Relaxed structures from a DFT study of these cases:
- interstitial P in Mo (Im-3m)
- a neutral Mo vacancy in Mo (Im-3m)
- P trapped at a vacancy in Mo (Im-3m)
- P migration by the interstitial mechanism in Mo (Im-3m)

They can include metastable forms, forms that only their symmetry keeps from distorting, and reference structures, such as a clean host or a free molecule. Many lattices were held, and may come from another functional. Learned potentials proposed many of the starting structures, and made any amorphous part.

A supercell (108 Mo and 1 P atoms), relaxed in r2SCAN:
109
Lattice="0 -9.4642 -9.4642 9.4642 -9.4642 0 -9.4642 -9.4642 0" pbc="T T T"
Mo -3.157 -22.086 -9.458
Mo 3.157 -22.086 -9.458
Mo -3.163 -18.929 -9.452
Mo 3.162 -18.929 -9.452
Mo -3.157 -15.771 -9.458
Mo 3.157 -15.771 -9.458
Mo 0 -22.09 -9.449
Mo 0 -18.929 -9.437
Mo 0 -15.767 -9.449
Mo -1.574 -23.664 -7.886
Mo 1.573 -23.664 -7.886
Mo -4.735 -20.502 -7.886
Mo -1.584 -20.509 -7.886
Mo 1.583 -20.509 -7.886
Mo 4.734 -20.502 -7.886
Mo -4.735 -17.355 -7.886
Mo 4.734 -17.355 -7.886
Mo -7.835 -17.302 -7.886
Mo -1.584 -17.348 -7.886
Mo 1.583 -17.348 -7.886
Mo 7.834 -17.301 -7.886
Mo -4.732 -14.197 -7.886
Mo -1.574 -14.193 -7.886
Mo 1.573 -14.193 -7.886
Mo 4.732 -14.196 -7.886
Mo -1.63 -11.092 -7.886
Mo 1.629 -11.091 -7.886
P -0.001 -9.465 -7.886
Mo 0 -22.09 -6.323
Mo -3.163 -18.929 -6.32
Mo 0 -18.929 -6.335
Mo 3.162 -18.929 -6.32
Mo -6.294 -15.757 -6.301
Mo -3.157 -15.771 -6.314
Mo 0 -15.767 -6.323
Mo 3.157 -15.771 -6.314
Mo 6.294 -15.756 -6.301
Mo -6.308 -12.622 -6.314
Mo -3.17 -12.637 -6.301
Mo 0 -12.629 -6.273
Mo 3.17 -12.636 -6.301
Mo 6.307 -12.622 -6.314
Mo -3.167 -9.464 -6.272
Mo 3.167 -9.464 -6.272
Mo 0 -6.3 -6.273
Mo 0 -9.464 -5.725
Mo -1.584 -20.512 -4.76
Mo 1.584 -20.512 -4.76
Mo -1.584 -17.346 -4.761
Mo 1.584 -17.345 -4.761
Mo -4.725 -17.348 -4.735
Mo 4.725 -17.348 -4.735
Mo -7.884 -14.19 -4.734
Mo -4.732 -14.197 -4.731
Mo -1.58 -14.203 -4.734
Mo 1.58 -14.203 -4.734
Mo 4.732 -14.196 -4.731
Mo 7.884 -14.19 -4.734
Mo -1.638 -11.1 -4.656
Mo 1.638 -11.1 -4.656
Mo -4.739 -11.045 -4.735
Mo 4.739 -11.045 -4.735
Mo -1.638 -7.829 -4.656
Mo 1.638 -7.829 -4.656
Mo 0 -18.928 -3.285
Mo 0 -22.093 -3.187
Mo -3.169 -18.929 -3.188
Mo 3.169 -18.929 -3.188
Mo -3.167 -15.761 -3.17
Mo 0 -15.764 -3.187
Mo 3.167 -15.761 -3.17
Mo -6.298 -12.632 -3.17
Mo 6.297 -12.632 -3.17
Mo -6.298 -15.761 -3.138
Mo 6.297 -15.761 -3.138
Mo -3.167 -12.632 -3.138
Mo 0 -12.629 -3.12
Mo 3.167 -12.632 -3.138
Mo -3.169 -9.464 -3.12
Mo 3.169 -9.464 -3.12
Mo 0 -6.3 -3.12
Mo 0 -9.464 -3.023
Mo -1.638 -17.293 -1.651
Mo 1.638 -17.293 -1.651
Mo -7.826 -11.1 -1.651
Mo 7.826 -11.1 -1.651
Mo -4.732 -14.197 -1.576
Mo -1.58 -14.19 -1.574
Mo 1.58 -14.19 -1.573
Mo 4.732 -14.197 -1.576
Mo -4.725 -11.045 -1.573
Mo 4.725 -11.045 -1.573
Mo -4.725 -7.884 -1.573
Mo 4.725 -7.884 -1.573
Mo -1.58 -4.739 -1.573
Mo 1.58 -4.739 -1.573
Mo -1.584 -11.047 -1.547
Mo 1.584 -11.047 -1.547
Mo -1.584 -7.881 -1.547
Mo 1.584 -7.881 -1.547
Mo 0 -18.929 -0.582
Mo -3.17 -15.756 -0.007
Mo 0 -15.765 -0.035
Mo 3.17 -15.757 -0.007
Mo -6.294 -12.637 -0.007
Mo 6.294 -12.637 -0.007
Mo -6.298 -9.464 -0.036
Mo 6.297 -9.464 -0.036
Mo 0 -3.164 -0.035

A supercell (107 Mo and 1 P atoms), relaxed in r2SCAN:
108
Lattice="0 -9.4642 -9.4642 9.4642 -9.4642 0 -9.4642 -9.4642 0" pbc="T T T"
Mo -1.579 -23.664 -7.886
Mo 1.578 -23.664 -7.886
Mo -4.735 -20.507 -7.886
Mo -1.579 -20.507 -7.886
Mo 1.578 -20.507 -7.886
Mo 4.734 -20.507 -7.886
Mo -7.893 -17.359 -7.893
Mo -4.735 -17.35 -7.886
Mo -1.579 -17.35 -7.886
Mo 1.578 -17.35 -7.886
Mo 4.734 -17.35 -7.886
Mo 7.893 -17.359 -7.893
Mo -4.732 -14.196 -7.889
Mo -1.579 -14.193 -7.886
Mo 1.578 -14.193 -7.886
Mo 4.732 -14.196 -7.889
Mo -1.571 -11.034 -7.893
Mo 1.571 -11.034 -7.893
Mo 0 -22.085 -6.31
Mo -3.159 -18.929 -6.306
Mo 0 -18.929 -6.295
Mo 3.158 -18.929 -6.306
Mo -6.315 -15.777 -6.314
Mo -3.156 -15.771 -6.308
Mo 0 -15.773 -6.31
Mo 3.156 -15.771 -6.308
Mo 6.314 -15.777 -6.314
Mo -6.309 -12.622 -6.308
Mo -3.15 -12.616 -6.314
Mo 0 -12.618 -6.31
Mo 3.15 -12.616 -6.314
Mo 6.308 -12.622 -6.308
Mo -3.153 -9.464 -6.312
Mo 0 -9.464 -6.324
Mo 3.152 -9.464 -6.312
Mo 0 -6.311 -6.31
Mo -1.578 -20.507 -4.73
Mo 1.577 -20.507 -4.73
Mo -4.732 -17.354 -4.732
Mo -1.578 -17.35 -4.73
Mo 1.577 -17.35 -4.73
Mo 4.732 -17.354 -4.732
Mo -7.89 -14.196 -4.732
Mo -4.733 -14.197 -4.732
Mo -1.575 -14.196 -4.732
Mo 1.574 -14.196 -4.732
Mo 4.732 -14.197 -4.732
Mo 7.889 -14.196 -4.732
Mo -4.732 -11.039 -4.732
Mo -1.578 -11.043 -4.734
Mo 1.577 -11.042 -4.735
Mo 4.732 -11.039 -4.732
Mo -1.578 -7.886 -4.734
Mo 1.577 -7.886 -4.734
Mo -6.309 -15.771 -3.156
Mo -3.151 -15.777 -3.15
Mo 0 -15.775 -3.154
Mo 3.15 -15.777 -3.15
Mo 6.308 -15.771 -3.156
Mo -3.156 -12.622 -3.156
Mo 0 -12.62 -3.155
Mo 3.156 -12.622 -3.156
Mo -6.312 -9.464 -3.152
Mo -3.159 -9.464 -3.158
Mo 0 -9.464 -3.169
Mo 3.158 -9.464 -3.158
Mo 6.311 -9.464 -3.152
Mo 0 -6.308 -3.154
Mo 0 -3.154 -3.154
Mo 0 -18.929 -3.141
Mo -6.315 -12.616 -3.15
Mo 6.314 -12.616 -3.15
Mo -1.571 -17.359 -1.571
Mo 1.571 -17.359 -1.571
Mo -4.732 -14.196 -1.575
Mo -1.579 -14.2 -1.578
Mo 1.578 -14.2 -1.578
Mo 4.732 -14.196 -1.575
Mo -7.893 -11.034 -1.571
Mo -4.735 -11.043 -1.578
Mo -1.579 -11.043 -1.578
Mo 1.578 -11.043 -1.578
Mo 4.734 -11.042 -1.578
Mo 7.893 -11.034 -1.571
Mo -4.735 -7.886 -1.578
Mo -1.579 -7.886 -1.578
Mo 1.578 -7.886 -1.578
Mo 4.734 -7.886 -1.578
Mo -1.578 -4.728 -1.578
Mo 1.578 -4.729 -1.578
Mo 0 -15.784 0
Mo -3.155 -12.62 0
Mo 0 -12.628 0
Mo 3.154 -12.62 0
Mo -6.324 -9.464 0
Mo -3.17 -9.464 0
Mo 0 -9.464 0
Mo 3.169 -9.464 0
Mo 6.323 -9.464 0
Mo -6.311 -6.311 0
Mo -3.155 -6.308 0
Mo 0 -6.3 0
Mo 3.154 -6.308 0
Mo 6.31 -6.311 0
Mo -3.154 -3.154 0
Mo 3.153 -3.154 0
Mo 0 -3.145 0
P -0.001 0 0
